Relaxed structures: P4/nmm LaCuOS(001) on P63/mmc MoSe2(0001)

3 cells of LaCuOS(001) on 5 of MoSe2(0001), with [110] along [1-100]; the film is strained by +2.2% and −1.6% in the plane and −0.4% along its normal. The learned potential PET-MAD placed the film on the substrate, for up to three pairs of terminations. DFT then relaxed up to 6 Å on each side of the interface, with the rest of the substrate held and the rest of the film rigid, and the same atoms of each slab alone.

The interface (18 Cu, 18 La, 20 Mo, 18 O, 18 S and 40 Se atoms), relaxed in r2SCAN+rVV10:
132
Lattice="0 5.733 0 -8.2749 -2.8665 0 0 0 64" pbc="T T F"
Se -6.615 -1.911 7.053
Se -8.27 0.955 7.053
Se -4.96 0.955 7.053
Se -1.65 0.955 7.053
Se -3.305 3.822 7.053
Mo -8.272 -0.956 8.708
Mo -4.962 -0.956 8.708
Mo -6.617 1.91 8.708
Mo -3.307 1.91 8.708
Mo -1.652 4.777 8.708
Se -6.617 -1.912 10.357
Se -8.273 0.954 10.357
Se -4.963 0.954 10.357
Se -1.653 0.954 10.357
Se -3.308 3.821 10.357
Se -4.965 -0.956 13.642
Se -6.62 1.911 13.642
Se -3.31 1.911 13.642
Se 0 1.911 13.642
Se -1.655 4.777 13.642
Mo -6.62 -1.911 15.301
Mo -4.965 0.956 15.301
Mo -1.655 0.956 15.301
Mo -3.31 3.822 15.301
Mo 0 3.822 15.301
Se -4.965 -0.956 16.96
Se -6.62 1.911 16.96
Se -3.31 1.911 16.96
Se 0 1.911 16.96
Se -1.655 4.777 16.96
Se -6.62 -1.911 20.204
Se -4.965 0.956 20.204
Se -1.655 0.956 20.204
Se -3.31 3.822 20.204
Se 0 3.822 20.204
Mo -4.965 -0.956 21.864
Mo -6.62 1.911 21.864
Mo -3.31 1.911 21.864
Mo 0 1.911 21.864
Mo -1.655 4.777 21.864
Se -6.62 -1.911 23.523
Se -4.965 0.956 23.523
Se -1.655 0.956 23.523
Se -3.31 3.822 23.523
Se 0 3.822 23.523
Se -4.97 -0.987 26.753
Se -6.632 1.881 26.775
Se -3.311 1.872 26.758
Se -0.013 1.89 26.784
Se -1.66 4.737 26.781
Mo -6.615 -1.932 28.418
Mo -4.961 0.923 28.414
Mo -1.674 0.914 28.43
Mo -3.329 3.777 28.419
Mo -0.006 3.798 28.446
Se -4.969 -0.977 30.077
Se -6.589 1.906 30.088
Se -3.319 1.868 30.088
Se -0.007 1.871 30.074
Se -1.7 4.727 30.104
Cu -5.643 1.94 32.406
Cu -0.014 1.888 32.433
Cu -2.679 4.723 32.433
S -4.154 3.319 33.294
S -6.914 0.432 33.425
S -1.396 0.49 33.432
La -4.156 0.452 35.068
La -6.918 3.321 35.1
La -1.395 3.31 35.099
O -5.53 1.883 36.333
O -2.782 4.749 36.331
O -5.53 -0.984 36.359
O -2.782 1.882 36.361
O -0.018 1.882 36.359
O -0.018 4.748 36.374
La -1.405 0.446 37.613
La -6.907 0.451 37.613
La -4.156 3.316 37.61
S -4.156 0.447 39.237
S -6.914 3.313 39.237
S -1.398 3.313 39.237
Cu -5.536 -0.985 40.576
Cu -5.535 1.882 40.575
Cu -2.778 1.881 40.576
Cu -0.019 1.882 40.575
Cu -2.777 4.748 40.575
Cu -0.019 4.747 40.576
S -6.914 0.447 41.914
S -1.398 0.447 41.914
S -4.156 3.313 41.914
La -4.157 0.447 43.532
La -6.915 3.313 43.532
La -1.399 3.313 43.532
O -5.538 -0.986 44.792
O -5.535 1.881 44.793
O -2.78 1.881 44.792
O -0.018 1.881 44.793
O -2.776 4.747 44.793
O -0.021 4.747 44.792
La -6.915 0.449 46.053
La -1.398 0.449 46.053
La -4.157 3.316 46.053
S -4.156 0.447 47.671
S -6.914 3.313 47.671
S -1.398 3.313 47.671
Cu -5.536 -0.985 49.01
Cu -5.535 1.882 49.009
Cu -2.778 1.881 49.01
Cu -0.019 1.882 49.009
Cu -2.777 4.748 49.009
Cu -0.019 4.747 49.01
S -6.914 0.447 50.348
S -1.398 0.447 50.348
S -4.156 3.313 50.348
La -4.157 0.447 51.938
La -6.915 3.313 51.938
La -1.398 3.313 51.938
O -5.536 -0.986 53.211
O -5.534 1.88 53.192
O -2.777 1.881 53.211
O -0.017 1.88 53.192
O -2.776 4.746 53.192
O -0.019 4.747 53.211
La -6.914 0.451 54.445
La -1.398 0.451 54.445
La -4.156 3.317 54.445
S -4.161 0.436 56.199
S -6.919 3.302 56.199
S -1.403 3.302 56.199
Cu -5.541 -0.995 56.972
Cu -2.783 1.872 56.972
Cu -0.025 4.738 56.972

The strained slab of P4/nmm LaCuOS(001) alone (18 Cu, 18 La, 18 O and 18 S atoms), relaxed in r2SCAN+rVV10:
72
Lattice="0 5.733 0 -8.2749 -2.8665 0 0 0 38.4" pbc="T T F"
Cu -5.538 1.863 6.991
Cu -0.022 1.863 6.991
Cu -2.78 4.729 6.991
S -6.916 0.429 7.751
S -1.4 0.429 7.751
S -4.158 3.296 7.752
La -4.158 0.433 9.511
La -6.916 3.301 9.511
La -1.399 3.3 9.512
O -5.536 -1 10.781
O -5.537 1.867 10.763
O -2.778 1.866 10.781
O -0.02 1.866 10.763
O -2.778 4.732 10.764
O -0.02 4.733 10.781
La -6.916 0.433 12.032
La -1.4 0.432 12.032
La -4.158 3.299 12.032
S -4.157 0.434 13.646
S -6.915 3.3 13.646
S -1.399 3.3 13.646
Cu -5.537 -0.999 14.985
Cu -5.537 1.868 14.984
Cu -2.779 1.868 14.985
Cu -0.02 1.869 14.984
Cu -2.778 4.735 14.984
Cu -0.02 4.734 14.985
S -6.915 0.433 16.324
S -1.399 0.433 16.324
S -4.157 3.3 16.324
La -4.158 0.434 17.942
La -6.917 3.3 17.942
La -1.4 3.3 17.942
O -5.539 -0.999 19.202
O -5.536 1.868 19.202
O -2.781 1.868 19.202
O -0.019 1.867 19.202
O -2.777 4.734 19.202
O -0.023 4.734 19.202
La -6.916 0.436 20.462
La -1.4 0.436 20.462
La -4.158 3.303 20.462
S -4.157 0.434 22.08
S -6.915 3.3 22.08
S -1.399 3.3 22.08
Cu -5.537 -0.999 23.419
Cu -5.537 1.868 23.418
Cu -2.779 1.868 23.419
Cu -0.02 1.869 23.418
Cu -2.778 4.735 23.418
Cu -0.02 4.734 23.419
S -6.915 0.433 24.758
S -1.399 0.433 24.758
S -4.157 3.3 24.758
La -4.158 0.434 26.348
La -6.916 3.3 26.348
La -1.399 3.3 26.348
O -5.537 -0.999 27.621
O -5.535 1.867 27.602
O -2.779 1.867 27.621
O -0.018 1.867 27.602
O -2.777 4.733 27.602
O -0.02 4.734 27.621
La -6.915 0.438 28.854
La -1.399 0.438 28.854
La -4.157 3.304 28.854
S -4.162 0.422 30.608
S -6.92 3.289 30.608
S -1.404 3.289 30.608
Cu -5.542 -1.008 31.381
Cu -2.784 1.859 31.381
Cu -0.026 4.725 31.381
